Relaxed crystal structures

MnAlGe (I4/mmm), relaxed in r2SCAN:
{"group": "I4/mmm", "cell": {"a": 3.947, "c": 12.114}, "sites": [["Mn", "4d", 0, 0.5, 0.25], ["Al", "4e", 0, 0, 0.104], ["Ge", "4e", 0, 0, 0.39]]}

MnFe2Al5 (I4/mmm), relaxed in r2SCAN:
{"group": "I4/mmm", "cell": {"a": 3.759, "c": 15.246}, "sites": [["Mn", "2a", 0, 0, 0], ["Fe", "4e", 0, 0, 0.2496], ["Al", "2b", 0, 0, 0.5], ["Al", "8g", 0, 0.5, 0.1311]]}

FeCuAl2 (I4/mmm), relaxed in r2SCAN:
{"group": "I4/mmm", "cell": {"a": 3.793, "c": 7.105}, "sites": [["Fe", "2a", 0, 0, 0], ["Cu", "2b", 0, 0, 0.5], ["Al", "4d", 0, 0.5, 0.25]]}

VFe2Al5 (I4/mmm), relaxed in r2SCAN:
{"group": "I4/mmm", "cell": {"a": 3.768, "c": 15.319}, "sites": [["V", "2a", 0, 0, 0], ["Fe", "4e", 0, 0, 0.2503], ["Al", "2b", 0, 0, 0.5], ["Al", "8g", 0, 0.5, 0.1331]]}
